Relaxed structures from a DFT study of these cases:
- C on O's site with added F near the interface of amorphous Al2O3 on amorphous InGaZnO4
- C on O's site near the interface of amorphous Al2O3 on amorphous InGaZnO4

They can include metastable forms and reference structures, such as a clean host or a free molecule. Learned potentials proposed many of the starting structures, and made any amorphous part.

A periodic cell (Al52CGa20In20O157Zn20, charge +4), relaxed in HSE06:
270
Lattice="11 0 0 0 11 0 0 0 25.6374" pbc="T T T"
Ga 8.387 3.713 0.04
O 7.51 9.557 0.298
In 2.493 3.874 0.366
Zn 6.787 0.323 0.744
Zn 3.515 0.48 0.696
O 5.731 7.144 0.706
O 9.402 5.255 0.797
O 10.985 10.755 0.829
Ga 5.743 5.175 0.982
In 9.412 9.396 1.007
O 5.779 3.179 1.056
In 3.661 7.53 1.11
O 1.507 7.832 1.057
O 3.852 5.222 1.289
In 0.118 6.323 1.42
O 8.867 2.741 1.527
O 3.184 2.19 1.727
Zn 1.395 9.694 1.655
O 3.335 9.761 1.704
Zn 10.703 3.268 1.763
O 5.578 0.481 2.334
O 1.109 4.589 2.284
O 9.505 7.775 2.39
Ga 5.168 2.305 2.497
Zn 8.548 5.994 2.475
O 0.526 1.688 2.608
O 6.683 5.418 2.627
O 8.757 10.802 2.655
Zn 8.061 3.418 3.12
Ga 10.377 0.445 3.217
O 4.064 7.029 3.16
Zn 3.669 4.977 3.26
Ga 2.213 2.072 3.358
O 0.379 9.797 3.451
In 4.226 10.15 3.591
O 9.565 4.627 3.707
O 0.66 6.869 3.658
O 6.695 2.334 3.809
In 6.037 7.121 3.85
O 6.011 9.178 3.788
O 4.195 3.143 3.881
Ga 10.417 8.218 3.937
In 7.128 0.026 3.959
O 2.788 0.546 4.239
Ga 0.705 4.949 4.166
Zn 2.472 7.279 4.29
O 1.391 3.167 4.672
O 7.989 6.923 4.667
O 2.616 5.425 4.884
O 10.146 0.906 5.044
Zn 1.553 10.217 4.989
O 3.044 8.92 5.071
Ga 5.261 2.391 5.269
O 5.649 0.592 5.408
In 8.983 5.278 5.661
O 10.299 8.586 5.739
O 7.863 10.078 5.76
Zn 0.142 2.25 5.858
O 0.062 5.334 5.929
C 7.502 3.744 6.122
O 6.226 3.955 6.075
O 5.531 7.123 6.103
O 7.935 2.594 6.341
In 7.704 8.05 6.397
In 2.458 4.064 6.459
In 9.749 10.519 6.547
O 3.847 2.373 6.568
Zn 0.007 7.046 6.847
O 1.093 10.741 6.83
In 3.977 8.333 6.867
Zn 2.881 0.76 7.053
Zn 5.419 5.611 7.307
O 8.989 6.648 7.345
In 6.412 10.917 7.28
O 0.957 2.955 7.384
O 4.264 10.342 7.39
O 1.762 7.78 7.578
O 3.95 4.56 7.894
O 6.938 9.011 8.041
O 8.593 0.388 8.081
Ga 1.082 9.43 8.143
O 6.072 1.801 8.456
Ga 4.363 2.754 8.468
In 8.088 2.348 8.562
O 10.334 9.192 8.708
O 9.18 4.006 8.762
O 3.343 1.234 9.015
Zn 8.295 5.711 8.957
O 4.279 8.22 8.97
O 6.222 5.923 9.109
In 0.187 3.319 9.3
Ga 3.981 10.173 9.283
Zn 2.406 7.393 9.506
O 10.953 1.232 9.566
O 2.144 9.858 9.551
In 6.349 8.214 9.821
O 2.037 3.965 9.983
In 9.474 10.937 10.019
Zn 1.715 0.722 10.05
O 5.579 10.398 10.148
Ga 10.106 7.929 10.169
O 4.741 3.376 10.287
O 0.606 6.898 10.321
O 8.402 7.154 10.287
Ga 4.954 5.237 10.362
Zn 6.072 1.309 10.526
O 8.106 1.532 10.567
O 3.462 6.358 10.712
Ga 3.094 3.025 11.228
O 10.737 3.808 11.282
O 9.85 9.386 11.337
In 1.288 5.255 11.591
O 2.247 1.474 11.715
O 3.482 9.258 11.921
In 9.156 2.72 11.99
O 5.64 5.867 11.983
Ga 4.319 7.465 12.006
O 5.997 8.401 11.975
Zn 7.718 6.257 12.053
O 5.251 1.281 12.26
Zn 5.09 10.335 12.305
O 2.948 4.26 12.549
O 8.203 4.484 12.496
O 10.234 1.127 12.86
Ga 1.083 1.238 13.106
Ga 9.874 8.891 13.122
O 8.378 7.738 13.251
Ga 2.351 9.057 13.35
O 0.626 8.181 13.383
Zn 4.441 4.952 13.481
O 3.392 7.192 13.528
O 0.456 5.463 13.552
Ga 5.965 2.023 13.727
O 7.846 2.142 13.799
Ga 6.76 8.412 13.811
O 1.585 10.701 13.942
O 5.923 3.821 14.079
Al 7.767 4.048 14.144
O 6.309 10.165 14.058
O 1.046 2.605 14.293
Al 0.107 4.052 14.483
Al 0.687 6.864 14.577
O 9.575 9.883 14.611
In 9.354 0.983 14.855
O 9.44 3.784 14.956
O 7.52 5.56 15.098
O 3.128 9.136 15.105
Al 3.702 7.436 15.344
O 5.824 7.575 15.258
O 5.38 1.416 15.401
O 4.219 5.647 15.437
O 10.27 7.142 15.577
O 2.021 6.647 15.655
Al 1.996 10.359 15.7
Al 6.229 10.883 15.672
O 3.121 3.344 15.882
Al 5.906 5.661 15.912
Al 1.453 2.475 16.122
Al 2.581 5.005 16.146
Al 8.717 6.42 16.11
Al 9.916 8.884 16.052
O 0.742 4.251 16.162
O 7.866 0.26 16.253
O 2.248 0.944 16.324
O 10.57 1.858 16.431
Al 4.658 2.714 16.448
O 8.291 8.178 16.412
O 0.512 9.6 16.415
Al 9.749 3.451 16.808
O 5.802 4.053 16.844
O 5.591 9.705 16.807
Al 6.604 8.191 16.957
O 8.091 2.732 17.323
O 8.957 5.074 17.269
O 3.982 7.626 17.294
O 6.713 6.358 17.43
Al 7.317 4.265 17.711
O 2.768 10.109 17.693
Al 7.942 1.064 17.828
O 4.314 1.852 17.929
O 2.566 5.182 17.904
Al 4.244 9.268 17.853
O 1.558 2.534 18.106
Al 1.024 9.529 18.132
Al 2.66 0.988 18.166
Al 2.793 6.846 18.368
O 10.332 3.438 18.594
O 1.417 7.883 18.577
O 10.257 9.036 18.627
O 6.524 0.472 18.695
Al 1.194 4.271 18.67
O 6.83 8.478 18.736
O 9.392 0.758 18.791
Al 10.95 1.748 18.784
O 0.934 0.169 18.89
O 0.136 5.678 18.947
Al 7.277 6.776 19.179
Al 9.493 4.999 19.33
Al 10.753 7.382 19.317
O 7.54 4.666 19.412
O 8.998 6.781 19.424
Al 5.12 1.431 19.459
O 4.628 9.299 19.638
Al 9.555 10.247 19.699
Al 6.452 9.922 19.817
O 3.4 0.792 19.905
O 3.53 6.721 19.964
O 5.965 2.77 20.399
O 1.899 4.233 20.378
O 6.014 6.352 20.35
O 8.063 10.143 20.547
O 0.502 1.871 20.569
Al 4.926 7.726 20.732
Al 1.049 0.145 20.778
Al 6.173 4.598 20.776
O 5.624 0.293 20.937
O 2.118 9.688 20.853
Al 3.018 5.443 21.049
O 0.205 7.404 21.028
Al 3.804 10.367 20.979
O 9.812 4.672 21.107
O 10.525 10.3 21.125
O 6.286 8.726 21.474
Al 1.336 3.022 21.551
O 4.426 4.525 21.607
Al 6.528 1.664 21.713
Al 1.773 8.111 21.759
Al 0.186 5.757 21.87
O 3.732 8.264 22
Al 7.694 9.508 22.136
O 8.22 2.128 22.181
O 1.981 6.287 22.188
Al 8.799 3.849 22.301
O 7.247 4.741 22.273
O 2.74 2.375 22.466
O 1.093 0.312 22.613
O 0.65 4.077 22.748
O 3.913 10.861 22.799
Al 4.159 3.329 22.869
Al 10.746 10.078 22.887
O 9.163 9.028 23.012
O 5.61 2.325 23.091
O 7.115 10.969 23.127
Al 2.545 0.82 23.328
O 0.91 8.67 23.333
O 10.259 6.093 23.382
O 5.223 6.384 23.498
Al 4.296 7.799 23.584
Al 8.407 1.198 23.717
Al 6.761 5.73 23.668
Al 5.395 10.731 23.747
Al 9.426 7.516 23.922
O 9.316 3.704 24.033
O 10 0.496 24.091
Al 10.944 4.508 24.304
O 7.715 7.148 24.272
O 5.42 9.045 24.276
O 4.049 3.452 24.628
O 3.025 7.705 24.745
Al 1.236 7.584 24.803
O 2.083 0.759 25.007
Al 5.684 2.562 24.963
O 7.477 1.885 25.065
O 6.795 4.616 25.075
O 5.139 0.752 25.194
O 1.106 5.61 25.2
Al 0.339 1.065 25.266
O 10.373 7.944 25.346
Al 6.623 8.192 25.259
O 0.504 2.932 25.45

A periodic cell (Al52Ga20In20O158Zn20), relaxed in r2SCAN:
270
Lattice="11 0 0 0 11 0 0 0 25.6374" pbc="T T T"
Ga 8.371 3.719 0.091
O 7.547 9.551 0.188
In 2.5 3.943 0.366
O 5.731 7.091 0.593
Zn 6.837 0.302 0.73
O 0.048 10.619 0.701
Zn 3.585 0.638 0.795
O 9.249 5.251 0.923
Ga 5.767 5.174 1.011
O 1.501 7.794 1.045
In 9.43 9.298 0.983
O 5.821 3.182 1.11
In 3.679 7.517 1.126
O 3.876 5.247 1.324
In 0.03 6.318 1.436
O 8.952 2.648 1.483
Zn 10.757 3.25 1.59
Zn 1.458 9.668 1.632
O 3.382 9.81 1.641
O 3.021 2.327 1.653
O 1.052 4.568 2.208
O 5.658 0.539 2.279
O 0.482 1.591 2.394
O 9.531 7.707 2.425
O 8.825 10.686 2.502
Ga 5.793 2.365 2.727
O 6.579 5.416 2.688
Zn 8.494 5.883 2.738
Ga 10.414 0.334 3.123
Ga 2.056 2.119 3.2
O 4.092 7.142 3.159
Zn 3.868 4.874 3.276
Zn 8.696 3.048 3.377
O 6.186 9.074 3.429
O 0.483 9.758 3.451
In 4.343 10.003 3.522
O 0.701 6.824 3.688
O 7.239 2.053 3.851
O 4.52 3.065 3.885
O 9.71 4.587 3.875
In 7.228 10.884 3.875
In 6.055 7.088 3.976
Ga 10.473 8.185 3.965
O 2.883 0.708 4.165
Ga 0.731 4.923 4.154
Zn 2.525 7.245 4.311
O 1.333 3.118 4.612
O 8.043 6.708 4.736
O 2.723 5.346 4.754
O 10.191 0.873 4.87
O 3.034 8.989 4.985
Zn 1.641 10.36 5.015
O 5.466 0.299 5.144
Ga 4.284 1.679 5.11
O 7.808 9.995 5.704
Zn 10.869 2.456 5.826
O 10.212 8.514 5.758
In 8.938 4.999 5.882
O 0.348 5.231 6.05
O 5.539 7.301 6.121
In 9.721 10.562 6.413
O 9.21 3.06 6.53
In 2.337 4.206 6.508
In 7.849 7.939 6.479
O 3.586 2.305 6.639
O 6.872 4.696 6.564
O 0.974 10.745 6.829
Zn 0.031 6.962 6.865
In 3.908 8.432 6.872
In 6.36 10.852 7.191
O 1.032 2.754 7.423
Zn 5.412 5.771 7.401
O 9.134 6.48 7.445
O 4.215 10.457 7.374
Zn 2.211 1.161 7.532
O 1.748 7.783 7.549
O 3.958 4.566 7.824
O 8.583 0.444 7.924
O 7.085 4.297 7.985
O 7.068 9.031 8.091
Ga 0.975 9.387 8.103
In 8.132 2.483 8.241
O 6.05 1.722 8.29
Ga 4.471 2.783 8.357
O 10.247 9.13 8.706
Zn 8.276 5.567 9.038
O 4.179 8.349 9.008
O 3.295 1.334 9.21
Ga 3.919 10.32 9.225
In 0.204 3.22 9.295
O 5.99 6.225 9.294
O 2.06 9.858 9.511
O 9.242 3.818 9.564
Zn 2.394 7.542 9.553
O 10.9 1.196 9.767
In 6.26 8.286 9.817
In 9.314 10.862 9.87
O 1.946 3.926 10.04
O 4.769 3.414 10.212
Ga 10.078 7.875 10.172
O 5.501 10.452 10.173
Zn 1.581 0.517 10.313
O 8.409 7.061 10.313
Zn 6.066 1.353 10.418
Ga 4.888 5.276 10.434
O 0.63 6.909 10.352
O 8.013 1.448 10.454
O 3.353 6.388 10.79
Ga 3.145 2.887 11.13
O 9.851 9.375 11.317
In 1.475 5.337 11.615
In 9.092 2.75 11.682
O 2.268 1.409 11.805
O 3.416 9.3 11.931
O 10.93 3.71 11.993
Zn 7.663 6.274 12.021
O 5.937 8.459 12.016
O 5.564 5.907 12.087
Ga 4.279 7.503 12.056
O 5.202 1.359 12.203
Zn 5.04 10.403 12.234
O 8.167 4.488 12.426
O 3.07 4.149 12.466
O 10.184 1.179 12.851
Ga 1.021 1.285 13.133
Ga 9.852 8.906 13.088
O 8.354 7.737 13.265
O 0.6 8.208 13.438
Ga 2.305 9.092 13.368
Zn 4.437 4.904 13.494
O 0.718 5.502 13.638
O 3.297 7.241 13.557
Ga 5.946 2.044 13.688
O 7.814 2.164 13.776
Al 10.981 3.935 13.762
Ga 6.736 8.458 13.779
O 6.299 10.217 14.038
O 1.524 10.731 13.967
O 5.932 3.836 14.116
Al 7.802 4.037 14.088
O 1.054 2.663 14.328
Al 0.725 6.891 14.64
O 9.551 9.908 14.579
In 9.332 1.031 14.805
O 9.537 3.848 14.824
O 7.529 5.554 15.065
O 3.121 9.183 15.131
O 5.8 7.601 15.236
O 5.362 1.438 15.384
O 4.199 5.669 15.416
Al 3.699 7.471 15.354
O 10.276 7.173 15.588
Al 1.97 10.404 15.697
Al 6.229 10.918 15.651
O 2.023 6.715 15.781
O 3.111 3.373 15.876
Al 5.902 5.65 15.863
Al 9.896 8.921 16.009
Al 1.419 2.515 16.103
Al 8.72 6.444 16.058
O 7.873 0.254 16.235
Al 2.543 5.022 16.16
O 2.249 0.981 16.324
O 10.581 1.862 16.407
Al 4.649 2.736 16.427
O 8.274 8.203 16.377
O 0.49 9.633 16.422
O 0.753 4.237 16.489
Al 9.908 3.554 16.684
O 5.802 4.066 16.84
O 5.587 9.743 16.795
Al 6.585 8.208 16.92
O 8.139 2.747 17.208
O 8.981 5.101 17.213
O 4.022 7.662 17.301
O 6.711 6.38 17.385
Al 7.363 4.25 17.637
O 2.76 10.135 17.711
Al 7.971 1.102 17.782
Al 4.246 9.308 17.846
O 4.324 1.866 17.918
O 2.663 5.196 17.926
Al 1.013 9.54 18.132
Al 2.661 1.011 18.164
O 1.569 2.495 18.166
Al 2.813 6.871 18.345
Al 1.168 4.291 18.491
O 10.303 3.437 18.586
O 1.424 7.896 18.566
O 10.249 9.041 18.642
O 6.551 0.496 18.672
O 6.846 8.498 18.706
O 9.384 0.776 18.793
Al 10.944 1.768 18.788
O 0.904 0.158 18.913
O 0.134 5.696 18.909
Al 7.276 6.782 19.125
O 7.546 4.654 19.349
Al 9.5 4.986 19.294
Al 10.748 7.385 19.296
Al 5.139 1.438 19.44
O 8.992 6.778 19.41
O 4.644 9.313 19.631
Al 9.564 10.268 19.702
Al 6.47 9.936 19.791
O 3.413 0.799 19.904
O 3.53 6.76 19.96
O 1.869 4.251 20.312
O 6.016 6.351 20.299
O 5.992 2.765 20.378
O 8.068 10.152 20.547
O 0.478 1.857 20.59
Al 6.183 4.593 20.721
Al 4.936 7.722 20.737
Al 1.043 0.14 20.788
O 2.12 9.686 20.839
O 5.643 0.295 20.916
Al 3.011 5.43 20.982
O 0.211 7.406 21.008
Al 3.811 10.367 20.978
O 9.802 4.67 21.075
O 10.52 10.3 21.145
Al 1.364 3.03 21.49
O 4.423 4.507 21.539
O 6.303 8.711 21.462
Al 6.538 1.663 21.712
Al 0.198 5.738 21.82
Al 1.782 8.105 21.751
O 3.737 8.294 21.997
Al 7.697 9.507 22.135
O 8.238 2.125 22.172
O 7.244 4.733 22.226
O 1.997 6.275 22.154
Al 8.802 3.855 22.288
O 2.758 2.388 22.442
O 1.128 0.29 22.623
O 0.656 4.064 22.69
O 3.935 10.879 22.788
Al 4.176 3.353 22.856
Al 10.755 10.075 22.908
O 9.166 9.01 23.007
O 5.628 2.352 23.076
O 7.114 10.975 23.116
Al 2.571 0.841 23.339
O 10.261 6.068 23.323
O 0.915 8.65 23.335
O 5.218 6.371 23.36
Al 6.737 5.697 23.636
Al 4.296 7.78 23.573
Al 8.421 1.199 23.719
Al 5.395 10.733 23.773
Al 9.419 7.473 23.878
O 9.29 3.739 24.033
O 10.012 0.487 24.064
Al 10.962 4.453 24.25
O 7.707 7.108 24.22
O 5.421 9.03 24.251
O 4.076 3.501 24.616
O 3.03 7.64 24.731
Al 1.238 7.546 24.814
O 2.137 0.779 25.015
Al 5.711 2.604 24.985
O 6.749 4.559 25.027
O 7.495 1.89 25.06
O 5.155 0.786 25.181
O 1.069 5.586 25.172
Al 6.642 8.177 25.226
Al 0.381 1.03 25.264
O 0.491 2.912 25.334
O 10.359 7.846 25.32

A periodic cell (Al52CFGa20In20O157Zn20, charge +3), relaxed in r2SCAN:
271
Lattice="11 0 0 0 11 0 0 0 25.6374" pbc="T T T"
O 7.546 9.456 0.245
Ga 8.31 3.696 0.274
O 0.276 9.88 0.272
In 2.582 3.868 0.494
Zn 6.899 0.237 0.598
O 5.656 7.168 0.646
Zn 3.537 0.488 0.654
Ga 5.773 5.285 0.979
In 9.394 9.049 1.03
O 5.885 3.196 1.13
O 8.994 5.24 1.136
In 3.544 7.429 1.095
In 10.947 6.099 1.154
O 1.386 7.664 1.153
O 9.107 2.564 1.538
O 3.906 5.246 1.461
Zn 0.004 2.87 1.638
O 3.314 9.807 1.643
O 3.097 2.138 1.689
O 0.453 0.947 1.762
Zn 1.442 9.564 1.866
O 5.84 0.297 2.312
O 0.942 4.438 2.255
Ga 5.745 2.115 2.543
O 9.677 7.506 2.517
O 8.853 10.499 2.528
O 6.416 5.505 2.786
Zn 8.47 5.817 2.945
Ga 10.408 0.274 3.084
O 4.207 7.596 3.102
Zn 8.798 2.846 3.376
Zn 4.609 4.757 3.412
In 4.341 9.779 3.438
Ga 2.87 2.03 3.488
O 0.446 9.715 3.573
O 7.121 2.123 3.828
O 1.059 6.75 3.811
O 4.596 2.798 3.852
Ga 1.357 4.905 4.017
Ga 10.704 7.968 3.99
In 7.355 10.886 4.022
In 6.044 7.175 4.185
O 6.165 9.221 4.155
O 3.096 0.386 4.348
O 9.414 4.406 4.3
Zn 2.856 7.161 4.42
O 10.007 1.42 4.458
O 1.663 2.943 4.514
O 3.172 5.205 4.617
O 8.004 6.861 4.881
Zn 1.641 10.166 5.115
O 3.065 8.883 5.25
Ga 5.987 2.59 5.397
Zn 10.766 3.175 5.359
O 6.229 4.461 5.445
O 5.986 0.674 5.594
O 10.505 8.078 5.796
O 8.39 10.203 5.791
O 0.787 4.869 5.912
In 8.217 4.992 5.904
Zn 4.051 0.564 6.073
O 5.237 7.031 6.111
F 7.771 2.669 6.417
In 2.645 3.846 6.375
In 9.85 0.584 6.499
O 4.405 2.535 6.571
In 8.568 8.159 6.579
O 0.712 10.657 6.69
Zn 0.27 6.513 6.755
Zn 5.241 5.282 6.907
O 10.263 2.562 7.095
In 3.838 8.136 7.097
O 9.269 6.106 7.377
In 6.673 10.722 7.365
O 4.453 10.247 7.455
O 3.502 5.304 7.701
O 1.664 7.679 7.66
O 2.276 2.492 7.938
Ga 0.816 9.343 7.947
O 7.161 8.773 7.99
O 8.533 0.513 8.17
O 6.574 4.279 8.239
Ga 4.145 2.167 8.477
O 6.027 1.522 8.562
In 7.967 2.53 8.597
In 0.392 2.997 8.823
O 10.16 9.136 8.761
C 6.85 5.239 9.083
O 4.317 8.197 9.175
Zn 8.819 5.53 9.258
O 5.9 6.037 9.332
O 2.044 9.69 9.345
Ga 4.059 10.042 9.361
Ga 3.274 4.928 9.482
O 9.44 3.697 9.593
O 3.708 0.815 9.717
O 0.045 1.138 9.687
O 1.474 4.523 9.732
Zn 2.124 7.675 9.699
O 4.22 3.396 9.936
In 6.444 8.099 9.853
In 9.412 0.001 10.04
Zn 1.765 0.468 10.091
Ga 10.095 8.099 10.318
O 8.463 7.218 10.351
Zn 6.117 1.037 10.474
O 5.763 10.09 10.453
O 8.001 1.514 10.633
O 0.503 7.048 10.637
O 3.167 6.343 10.749
Ga 3.518 2.57 11.493
O 9.834 9.549 11.459
O 2.082 1.475 11.684
In 9.157 2.863 11.745
In 1.231 5.278 11.691
Ga 4.094 7.433 11.934
O 3.441 9.27 11.87
Zn 8.055 6.445 12.123
O 5.947 7.585 12.061
O 5.031 1.516 12.16
O 10.891 3.758 12.284
Zn 4.941 10.43 12.331
O 3.01 4.096 12.376
O 8.11 4.623 12.38
O 10.066 1.126 12.821
Ga 0.902 1.282 13.044
O 8.361 7.946 13.307
Ga 2.273 9.085 13.344
Ga 9.858 9.133 13.262
O 3.239 7.236 13.517
O 0.542 8.289 13.488
Ga 5.885 2.207 13.661
O 7.716 2.281 13.695
O 0.729 5.589 13.738
Ga 6.614 8.341 13.748
O 5.805 4.021 13.938
Zn 3.916 4.611 13.886
O 6.121 10.144 13.894
O 1.563 10.764 13.87
Al 7.741 4.149 14.043
Al 0.045 4.008 14.091
O 1.011 2.551 14.325
Al 0.635 7.005 14.723
In 9.255 1.146 14.82
O 9.414 3.796 14.842
O 9.551 10.036 14.792
O 7.497 5.661 15.006
O 3.155 9.239 15.053
O 5.71 7.604 15.229
O 5.231 1.483 15.257
Al 3.644 7.522 15.364
O 4.102 5.73 15.47
Al 6.092 10.932 15.536
Al 1.996 10.466 15.623
O 3.087 3.477 15.743
O 10.208 7.254 15.698
Al 5.846 5.707 15.804
O 1.967 6.828 15.82
O 7.69 0.401 16.123
Al 1.38 2.525 16.081
O 0.652 4.278 16.114
Al 8.625 6.54 16.115
Al 2.378 5.096 16.173
O 2.291 1.038 16.276
Al 9.874 9.003 16.263
Al 4.583 2.772 16.4
O 8.174 8.29 16.38
O 0.582 9.641 16.355
O 10.541 1.893 16.467
Al 9.809 3.587 16.691
O 5.781 4.085 16.701
O 5.518 9.774 16.724
Al 6.504 8.246 16.925
O 8.078 2.799 17.244
O 8.911 5.139 17.194
O 6.661 6.399 17.344
O 3.967 7.698 17.317
Al 7.276 4.308 17.626
Al 7.842 1.134 17.736
O 2.784 10.208 17.687
O 4.305 1.969 17.912
O 2.517 5.216 17.916
Al 4.234 9.341 17.865
O 1.544 2.593 18.041
Al 2.648 1.079 18.136
Al 1.065 9.598 18.058
Al 2.744 6.899 18.362
O 10.153 9.093 18.394
O 10.309 3.511 18.51
O 6.454 0.519 18.639
Al 10.865 1.78 18.617
O 1.38 7.973 18.597
O 9.3 0.775 18.676
Al 1.132 4.303 18.674
O 6.694 8.514 18.702
O 0.869 0.204 18.804
O 0.1 5.756 18.862
Al 7.185 6.801 19.141
Al 9.44 5.062 19.207
Al 10.694 7.441 19.248
O 7.455 4.756 19.325
O 8.929 6.863 19.305
Al 5.118 1.531 19.47
Al 9.468 10.275 19.592
O 4.544 9.363 19.654
Al 6.37 9.978 19.805
O 3.346 0.919 19.873
O 3.453 6.749 19.971
O 0.429 1.907 20.423
O 5.994 2.815 20.442
O 1.851 4.242 20.366
O 5.946 6.402 20.357
O 7.998 10.155 20.487
Al 0.959 0.193 20.692
Al 6.153 4.633 20.781
Al 4.835 7.772 20.761
O 2.073 9.77 20.84
O 5.573 0.371 20.887
O 9.77 4.726 20.93
Al 3.75 10.502 20.933
O 0.101 7.485 20.983
O 10.446 10.322 21.025
Al 2.937 5.471 21.07
Al 1.271 2.981 21.479
O 6.193 8.791 21.473
O 4.372 4.574 21.639
Al 6.603 1.673 21.805
Al 0.046 5.791 21.801
Al 1.668 8.171 21.759
O 3.598 8.226 22.029
Al 7.603 9.613 22.124
O 8.276 2.334 22.24
O 1.805 6.274 22.166
O 7.204 4.847 22.285
Al 8.894 4.181 22.381
O 0.971 0.47 22.509
O 2.67 2.453 22.515
O 0.397 3.947 22.64
O 3.852 10.93 22.741
Al 10.608 10.219 22.837
Al 4.13 3.365 22.909
O 7.002 0.097 23.009
O 9.069 9.068 22.982
O 5.602 2.396 23.115
O 9.784 5.926 23.095
Al 2.446 0.835 23.291
O 0.775 8.854 23.276
O 5.034 6.426 23.634
Al 4.133 7.886 23.648
Al 6.599 5.761 23.673
Al 5.342 10.811 23.701
Al 8.704 1.679 23.847
Al 9.279 7.452 23.754
O 10.007 0.502 24.195
O 9.327 3.508 24.219
O 7.581 7.165 24.203
Al 0.111 3.901 24.338
O 5.337 9.118 24.254
O 4.068 3.479 24.691
O 2.823 8 24.799
O 2.138 0.493 24.956
Al 5.711 2.608 24.987
Al 1.04 8.373 25.007
O 7.492 1.924 25.146
O 6.735 4.609 25.066
O 5.171 0.79 25.201
O 1.024 5.1 25.248
O 10.272 7.632 25.227
Al 6.531 8.209 25.192
O 0.62 2.552 25.366
Al 0.44 0.708 25.505
